Relaxed structures: P-4m2 Ga2AsP(100) [zincblende (110)] on C2/m ZnV2O6(001)

3 cells of Ga2AsP(100) on 4 of ZnV2O6(001), with [011] along [010]; the film is strained by +2.8% and −4.1% in the plane and +0.3% along its normal. The learned potential PET-MAD placed the film on the substrate, for up to three pairs of terminations. DFT then relaxed up to 6 Å on each side of the interface, with the rest of the substrate held and the rest of the film rigid, and the same atoms of each slab alone.

The interface (18 As, 36 Ga, 96 O, 18 P, 32 V and 16 Zn atoms), relaxed in r2SCAN+rVV10:
216
Lattice="-6.9909 0 0 0 -9.2096 0 0 0 60.48" pbc="T T F"
O -5.243 -5.767 6.552
O -1.747 -5.767 6.552
O -3.495 -1.162 6.552
O 0 -1.162 6.552
V -6.987 -5.542 7.187
V -3.491 -5.542 7.187
V -5.239 -0.937 7.187
V -1.743 -0.937 7.187
O -5.239 -8.588 7.678
O -1.744 -8.588 7.678
O -6.987 -3.983 7.678
O -3.492 -3.983 7.678
O -6.986 -6.465 8.577
O -3.491 -6.465 8.577
O -5.239 -1.86 8.577
O -1.743 -1.86 8.577
Zn -5.244 -7.542 9.321
Zn -1.748 -7.542 9.321
Zn -3.496 -2.937 9.321
Zn -0.001 -2.937 9.321
O -6.989 -8.747 9.997
O -3.494 -8.747 9.997
O -5.241 -4.143 9.997
O -1.746 -4.143 9.997
O -5.242 -6.601 11.03
O -1.746 -6.601 11.03
O -6.989 -1.996 11.03
O -3.494 -1.996 11.03
V -5.241 -4.961 11.435
V -1.745 -4.961 11.435
V -6.989 -0.356 11.435
V -3.493 -0.356 11.435
O -3.496 -4.724 11.963
O 0 -4.724 11.963
O -5.243 -0.119 11.963
O -1.748 -0.119 11.963
O -3.496 -7.915 12.724
O 0 -7.915 12.724
O -5.243 -3.311 12.724
O -1.748 -3.311 12.724
V -5.243 -7.66 13.238
V -1.748 -7.66 13.238
V -3.496 -3.055 13.238
V 0 -3.055 13.238
O -5.243 -6.014 13.63
O -1.748 -6.014 13.63
O -3.496 -1.409 13.63
O 0 -1.409 13.63
O -5.243 -8.483 14.693
O -1.748 -8.483 14.693
O -3.496 -3.878 14.693
O 0 -3.878 14.693
Zn -5.243 -5.056 15.341
Zn -1.748 -5.056 15.341
Zn -3.496 -0.451 15.341
Zn 0 -0.451 15.341
O -3.496 -6.233 15.988
O 0 -6.233 15.988
O -5.243 -1.629 15.988
O -1.748 -1.629 15.988
O -3.496 -8.702 17.051
O 0 -8.702 17.051
O -5.243 -4.098 17.051
O -1.748 -4.098 17.051
V -3.496 -7.056 17.443
V 0 -7.056 17.443
V -5.243 -2.451 17.443
V -1.748 -2.451 17.443
O -5.243 -6.801 17.957
O -1.748 -6.801 17.957
O -3.496 -2.196 17.957
O 0 -2.196 17.957
O -3.496 -5.387 18.718
O 0 -5.387 18.718
O -5.243 -0.783 18.718
O -1.748 -0.783 18.718
V -5.243 -5.132 19.232
V -1.748 -5.132 19.232
V -3.496 -0.527 19.232
V 0 -0.527 19.232
O -3.496 -8.091 19.624
O 0 -8.091 19.624
O -5.243 -3.486 19.624
O -1.748 -3.486 19.624
O -5.243 -5.955 20.687
O -1.748 -5.955 20.687
O -3.496 -1.35 20.687
O 0 -1.35 20.687
Zn -3.496 -7.133 21.335
Zn 0 -7.133 21.335
Zn -5.243 -2.528 21.335
Zn -1.748 -2.528 21.335
O -5.243 -8.31 21.982
O -1.748 -8.31 21.982
O -3.496 -3.705 21.982
O 0 -3.705 21.982
O -3.496 -6.174 23.045
O 0 -6.174 23.045
O -5.243 -1.57 23.045
O -1.748 -1.57 23.045
V -5.243 -9.133 23.437
V -1.748 -9.133 23.437
V -3.496 -4.528 23.437
V 0 -4.528 23.437
O -3.496 -8.878 23.951
O 0 -8.878 23.951
O -5.243 -4.273 23.951
O -1.748 -4.273 23.951
O -5.244 -7.459 24.703
O -3.494 -2.855 24.656
O -1.743 -7.48 24.761
O -0.005 -2.925 24.821
V -1.777 -2.627 25.222
V -6.973 -7.235 25.251
V -3.5 -7.213 25.266
V -5.215 -2.642 25.275
O -5.2 -0.996 25.623
O -1.772 -0.978 25.583
O -6.982 -5.588 25.681
O -3.52 -5.598 25.688
O -3.558 -8.068 26.696
O -6.919 -8.044 26.684
O -5.053 -3.414 26.724
O -1.927 -3.401 26.695
Zn -0.454 -4.694 27.279
Zn -1.713 -0.161 27.301
Zn -5.18 -0.016 27.328
Zn -3.608 -4.597 27.534
O -6.899 -1.214 27.823
O -1.991 -5.775 28.047
O -3.41 -1.101 28.231
O -4.89 -5.748 28.572
O -6.973 -3.746 28.829
O -1.665 -8.34 28.885
O -5.309 -8.356 29.097
V -6.856 -2.136 29.219
O -3.283 -3.509 29.345
V -1.765 -6.789 29.383
V -5.367 -6.845 29.715
V -3.525 -1.933 29.675
O -0.133 -6.468 29.943
O -5.306 -1.885 30.033
O -1.292 -1.653 30.143
O -3.199 -6.794 30.465
P -1.008 -4.16 31.982
P -3.271 -0.861 32.021
Ga -3.294 -7.723 32.15
Ga -1.179 -1.857 32.113
P -5.467 -6.964 32.214
Ga -5.862 -4.725 32.542
As -6.73 -0.921 33.889
Ga -6.71 -7.758 34.045
Ga -4.371 -1.493 33.999
As -2.01 -7.02 34.05
Ga -1.935 -4.639 34.055
As -4.276 -3.869 34.072
Ga -0.919 -1.583 35.936
Ga -3.267 -7.749 35.989
P -5.539 -7.008 35.97
Ga -5.584 -4.669 35.987
P -0.859 -3.915 36.013
P -3.213 -0.855 35.97
Ga -6.67 -7.694 37.937
As -2.031 -7.006 37.937
Ga -2.01 -4.624 37.937
As -4.361 -3.936 37.937
Ga -4.34 -1.554 37.937
As -6.691 -0.866 37.937
Ga -3.247 -7.754 39.9
P -5.525 -7.008 39.899
Ga -5.577 -4.685 39.9
P -0.865 -3.938 39.899
Ga -0.917 -1.615 39.9
P -3.195 -0.868 39.899
Ga -6.67 -7.694 41.861
As -2.031 -7.006 41.862
Ga -2.01 -4.624 41.861
As -4.361 -3.936 41.862
Ga -4.34 -1.554 41.861
As -6.691 -0.866 41.862
Ga -3.247 -7.754 43.824
P -5.525 -7.008 43.823
Ga -5.577 -4.685 43.824
P -0.865 -3.938 43.823
Ga -0.917 -1.615 43.824
P -3.195 -0.868 43.823
Ga -6.67 -7.694 45.786
As -2.031 -7.006 45.786
Ga -2.01 -4.624 45.786
As -4.361 -3.936 45.786
Ga -4.34 -1.554 45.786
As -6.691 -0.866 45.786
Ga -3.247 -7.754 47.749
P -5.525 -7.008 47.748
Ga -5.577 -4.685 47.749
P -0.865 -3.938 47.748
Ga -0.917 -1.615 47.749
P -3.195 -0.868 47.748
Ga -6.681 -7.72 49.679
As -2.051 -7.037 49.738
Ga -2.021 -4.65 49.679
As -4.382 -3.967 49.738
Ga -4.351 -1.581 49.679
As -6.712 -0.897 49.738
P -5.521 -7.019 51.632
P -0.861 -3.949 51.632
P -3.191 -0.879 51.632
Ga -3.236 -7.761 51.784
Ga -5.566 -4.692 51.784
Ga -0.906 -1.622 51.784
Ga -0.02 -7.958 53.165
Ga -2.351 -4.889 53.165
Ga -4.681 -1.819 53.165
As -2.151 -7.136 53.916
As -4.481 -4.066 53.916
As -6.811 -0.996 53.916

The strained slab of P-4m2 Ga2AsP(100) [zincblende (110)] alone (18 As, 36 Ga and 18 P atoms), relaxed in r2SCAN+rVV10:
72
Lattice="-6.9909 0 0 0 -9.2096 0 0 0 35.84" pbc="T T F"
P -5.654 -7.094 6.906
P -0.994 -4.023 6.906
P -3.325 -0.955 6.906
Ga -3.558 -7.943 7.459
Ga -5.889 -4.873 7.46
Ga -1.228 -1.802 7.459
Ga -6.644 -7.672 8.984
As -2.011 -6.99 9.029
Ga -1.983 -4.603 8.984
As -4.341 -3.921 9.029
Ga -4.313 -1.533 8.984
As -6.671 -0.851 9.028
Ga -3.259 -7.722 11.002
P -5.54 -6.985 10.987
Ga -5.589 -4.652 11.002
P -0.88 -3.915 10.987
Ga -0.928 -1.582 11.001
P -3.211 -0.846 10.987
Ga -6.666 -7.674 12.955
As -2.027 -6.986 12.955
Ga -2.006 -4.604 12.955
As -4.357 -3.916 12.955
Ga -4.336 -1.534 12.955
As -6.687 -0.846 12.955
Ga -3.243 -7.735 14.918
P -5.521 -6.988 14.917
Ga -5.574 -4.665 14.918
P -0.861 -3.918 14.917
Ga -0.913 -1.595 14.918
P -3.191 -0.849 14.917
Ga -6.666 -7.674 16.879
As -2.027 -6.986 16.88
Ga -2.006 -4.604 16.879
As -4.357 -3.916 16.88
Ga -4.336 -1.534 16.879
As -6.687 -0.846 16.88
Ga -3.243 -7.735 18.842
P -5.521 -6.988 18.841
Ga -5.574 -4.665 18.842
P -0.861 -3.918 18.841
Ga -0.913 -1.595 18.842
P -3.191 -0.849 18.841
Ga -6.666 -7.674 20.804
As -2.027 -6.986 20.804
Ga -2.006 -4.604 20.804
As -4.357 -3.916 20.804
Ga -4.336 -1.534 20.804
As -6.687 -0.846 20.804
Ga -3.243 -7.735 22.767
P -5.521 -6.988 22.766
Ga -5.574 -4.665 22.767
P -0.861 -3.918 22.766
Ga -0.913 -1.595 22.767
P -3.191 -0.849 22.766
Ga -6.677 -7.701 24.697
Ga -2.017 -4.631 24.697
Ga -4.347 -1.561 24.697
As -2.047 -7.018 24.756
As -4.378 -3.948 24.756
As -6.708 -0.878 24.756
P -5.517 -6.999 26.65
P -0.857 -3.929 26.65
P -3.187 -0.86 26.65
Ga -3.232 -7.742 26.802
Ga -5.562 -4.672 26.802
Ga -0.902 -1.602 26.802
Ga -0.016 -7.939 28.183
Ga -2.347 -4.869 28.183
Ga -4.677 -1.799 28.183
As -2.147 -7.116 28.934
As -4.477 -4.046 28.934
As -6.807 -0.976 28.934

The interface (18 As, 36 Ga, 96 O, 18 P, 32 V and 16 Zn atoms), relaxed in r2SCAN+rVV10:
216
Lattice="-6.9909 0 0 0 -9.2096 0 0 0 60.48" pbc="T T F"
O -5.243 -5.767 6.58
O -1.747 -5.767 6.58
O -3.495 -1.162 6.58
O 0 -1.162 6.58
V -6.987 -5.542 7.215
V -3.491 -5.542 7.215
V -5.239 -0.937 7.215
V -1.743 -0.937 7.215
O -5.239 -8.588 7.706
O -1.744 -8.588 7.706
O -6.987 -3.983 7.706
O -3.492 -3.983 7.706
O -6.986 -6.465 8.605
O -3.491 -6.465 8.605
O -5.239 -1.86 8.605
O -1.743 -1.86 8.605
Zn -5.244 -7.542 9.349
Zn -1.748 -7.542 9.349
Zn -3.496 -2.937 9.349
Zn -0.001 -2.937 9.349
O -6.989 -8.747 10.025
O -3.494 -8.747 10.025
O -5.241 -4.143 10.025
O -1.746 -4.143 10.025
O -5.242 -6.601 11.058
O -1.746 -6.601 11.058
O -6.989 -1.996 11.058
O -3.494 -1.996 11.058
V -5.241 -4.961 11.463
V -1.745 -4.961 11.463
V -6.989 -0.356 11.463
V -3.493 -0.356 11.463
O -3.496 -4.724 11.991
O 0 -4.724 11.991
O -5.243 -0.119 11.991
O -1.748 -0.119 11.991
O -3.496 -7.915 12.752
O 0 -7.915 12.752
O -5.243 -3.311 12.752
O -1.748 -3.311 12.752
V -5.243 -7.66 13.266
V -1.748 -7.66 13.266
V -3.496 -3.055 13.266
V 0 -3.055 13.266
O -5.243 -6.014 13.658
O -1.748 -6.014 13.658
O -3.496 -1.409 13.658
O 0 -1.409 13.658
O -5.243 -8.483 14.721
O -1.748 -8.483 14.721
O -3.496 -3.878 14.721
O 0 -3.878 14.721
Zn -5.243 -5.056 15.369
Zn -1.748 -5.056 15.369
Zn -3.496 -0.451 15.369
Zn 0 -0.451 15.369
O -3.496 -6.233 16.016
O 0 -6.233 16.016
O -5.243 -1.629 16.016
O -1.748 -1.629 16.016
O -3.496 -8.702 17.079
O 0 -8.702 17.079
O -5.243 -4.098 17.079
O -1.748 -4.098 17.079
V -3.496 -7.056 17.471
V 0 -7.056 17.471
V -5.243 -2.451 17.471
V -1.748 -2.451 17.471
O -5.243 -6.801 17.985
O -1.748 -6.801 17.985
O -3.496 -2.196 17.985
O 0 -2.196 17.985
O -3.496 -5.387 18.746
O 0 -5.387 18.746
O -5.243 -0.783 18.746
O -1.748 -0.783 18.746
V -5.243 -5.132 19.26
V -1.748 -5.132 19.26
V -3.496 -0.527 19.26
V 0 -0.527 19.26
O -3.496 -8.091 19.652
O 0 -8.091 19.652
O -5.243 -3.486 19.652
O -1.748 -3.486 19.652
O -5.243 -5.955 20.715
O -1.748 -5.955 20.715
O -3.496 -1.35 20.715
O 0 -1.35 20.715
Zn -3.496 -7.133 21.363
Zn 0 -7.133 21.363
Zn -5.243 -2.528 21.363
Zn -1.748 -2.528 21.363
O -5.243 -8.31 22.01
O -1.748 -8.31 22.01
O -3.496 -3.705 22.01
O 0 -3.705 22.01
O -3.496 -6.174 23.073
O 0 -6.174 23.073
O -5.243 -1.57 23.073
O -1.748 -1.57 23.073
V -5.243 -9.133 23.465
V -1.748 -9.133 23.465
V -3.496 -4.528 23.465
V 0 -4.528 23.465
O -3.496 -8.878 23.979
O 0 -8.878 23.979
O -5.243 -4.273 23.979
O -1.748 -4.273 23.979
O -5.246 -7.459 24.733
O -3.495 -2.853 24.684
O -1.741 -7.478 24.785
O -0.005 -2.925 24.847
V -1.777 -2.624 25.246
V -6.974 -7.234 25.282
V -3.499 -7.211 25.29
V -5.215 -2.643 25.303
O -5.204 -0.995 25.65
O -1.769 -0.976 25.609
O -6.982 -5.589 25.717
O -3.518 -5.594 25.708
O -3.553 -8.062 26.718
O -6.93 -8.046 26.717
O -1.926 -3.404 26.717
O -5.056 -3.413 26.753
Zn -0.461 -4.696 27.317
Zn -1.684 -0.15 27.329
Zn -5.168 -0.024 27.352
Zn -3.594 -4.591 27.546
O -6.907 -1.202 27.866
O -1.998 -5.785 28.083
O -3.385 -1.119 28.224
O -4.859 -5.738 28.598
O -1.706 -8.345 28.931
O -0.01 -3.739 28.867
O -5.267 -8.358 29.112
V -6.857 -2.13 29.261
V -1.771 -6.792 29.425
O -3.24 -3.52 29.361
V -5.353 -6.844 29.722
V -3.507 -1.944 29.67
O -0.117 -6.481 29.929
O -5.282 -1.905 30.031
O -1.252 -1.634 30.23
O -3.162 -6.775 30.566
As -1.074 -4.224 31.957
As -3.332 -0.875 32.066
Ga -1.172 -1.859 32.243
Ga -3.264 -7.682 32.275
As -5.529 -7.017 32.273
Ga -5.892 -4.73 32.734
P -6.814 -0.942 34.024
Ga -6.874 -7.837 34.114
Ga -2.092 -4.69 34.094
Ga -4.529 -1.561 34.059
P -2.078 -7.018 34.169
P -4.364 -3.878 34.21
Ga -3.248 -7.729 36.095
As -5.604 -7.049 36.051
Ga -5.574 -4.651 36.11
As -0.932 -3.958 36.091
Ga -0.911 -1.572 36.055
As -3.28 -0.894 36.05
Ga -6.819 -7.765 38.038
P -2.106 -7.018 38.037
Ga -2.158 -4.695 38.038
P -4.436 -3.948 38.037
Ga -4.488 -1.625 38.038
P -6.766 -0.879 38.037
Ga -3.251 -7.704 39.999
As -5.602 -7.016 40
Ga -5.581 -4.634 39.999
As -0.941 -3.946 40
Ga -0.92 -1.564 39.999
As -3.272 -0.876 40
Ga -6.819 -7.765 41.962
P -2.106 -7.018 41.961
Ga -2.158 -4.695 41.962
P -4.436 -3.948 41.961
Ga -4.488 -1.625 41.962
P -6.766 -0.879 41.961
Ga -3.251 -7.704 43.924
As -5.602 -7.016 43.924
Ga -5.581 -4.634 43.924
As -0.941 -3.946 43.924
Ga -0.92 -1.564 43.924
As -3.272 -0.876 43.924
Ga -6.819 -7.765 45.887
P -2.106 -7.018 45.886
Ga -2.158 -4.695 45.887
P -4.436 -3.948 45.886
Ga -4.488 -1.625 45.887
P -6.766 -0.879 45.886
Ga -3.251 -7.704 47.849
As -5.602 -7.016 47.849
Ga -5.581 -4.634 47.849
As -0.941 -3.946 47.849
Ga -0.92 -1.564 47.849
As -3.272 -0.876 47.849
Ga -6.833 -7.754 49.8
P -2.123 -7.016 49.812
Ga -2.172 -4.684 49.8
P -4.453 -3.947 49.812
Ga -4.502 -1.614 49.8
P -6.784 -0.877 49.812
Ga -3.233 -7.713 51.819
As -5.591 -7.023 51.773
Ga -5.563 -4.643 51.819
As -0.93 -3.953 51.773
Ga -0.902 -1.573 51.819
As -3.26 -0.883 51.773
Ga -0.15 -7.967 53.343
Ga -2.481 -4.897 53.343
Ga -4.811 -1.827 53.343
P -2.243 -7.12 53.898
P -4.573 -4.05 53.898
P -6.904 -0.98 53.898

The strained slab of P-4m2 Ga2AsP(100) [zincblende (110)] alone (18 As, 36 Ga and 18 P atoms), relaxed in r2SCAN+rVV10:
72
Lattice="-6.9909 0 0 0 -9.2096 0 0 0 35.84" pbc="T T F"
As -5.719 -7.128 6.906
As -1.058 -4.059 6.906
As -3.389 -0.989 6.906
Ga -3.587 -7.953 7.657
Ga -5.916 -4.883 7.657
Ga -1.256 -1.813 7.657
Ga -6.813 -7.742 9.036
Ga -2.153 -4.673 9.036
Ga -4.483 -1.602 9.036
P -2.105 -7.006 9.183
P -4.435 -3.935 9.183
P -6.765 -0.865 9.183
Ga -3.259 -7.705 11.142
As -5.625 -7.028 11.077
Ga -5.59 -4.635 11.142
As -0.965 -3.958 11.077
Ga -0.929 -1.566 11.142
As -3.295 -0.889 11.077
Ga -6.823 -7.746 13.074
P -2.11 -7 13.073
Ga -2.162 -4.676 13.074
P -4.44 -3.93 13.073
Ga -4.492 -1.606 13.074
P -6.77 -0.86 13.073
Ga -3.255 -7.685 15.036
As -5.606 -6.997 15.036
Ga -5.585 -4.615 15.036
As -0.946 -3.928 15.036
Ga -0.924 -1.545 15.036
As -3.276 -0.858 15.036
Ga -6.823 -7.746 16.999
P -2.11 -7 16.998
Ga -2.162 -4.676 16.999
P -4.44 -3.93 16.998
Ga -4.492 -1.606 16.999
P -6.77 -0.86 16.998
Ga -3.255 -7.685 18.96
As -5.606 -6.997 18.961
Ga -5.585 -4.615 18.96
As -0.946 -3.928 18.961
Ga -0.924 -1.545 18.96
As -3.276 -0.858 18.961
Ga -6.823 -7.746 20.923
P -2.11 -7 20.922
Ga -2.162 -4.676 20.923
P -4.44 -3.93 20.922
Ga -4.492 -1.606 20.923
P -6.77 -0.86 20.922
Ga -3.255 -7.685 22.885
As -5.606 -6.997 22.885
Ga -5.585 -4.615 22.885
As -0.946 -3.928 22.885
Ga -0.924 -1.545 22.885
As -3.276 -0.858 22.885
Ga -6.837 -7.735 24.836
P -2.127 -6.998 24.848
Ga -2.176 -4.665 24.836
P -4.457 -3.928 24.848
Ga -4.506 -1.596 24.836
P -6.788 -0.858 24.848
As -5.595 -7.004 26.81
As -0.934 -3.934 26.81
As -3.264 -0.865 26.81
Ga -3.237 -7.694 26.855
Ga -5.567 -4.624 26.855
Ga -0.906 -1.554 26.855
Ga -0.154 -7.948 28.38
Ga -2.485 -4.878 28.38
Ga -4.815 -1.808 28.38
P -2.247 -7.101 28.934
P -4.577 -4.031 28.934
P -6.908 -0.961 28.934
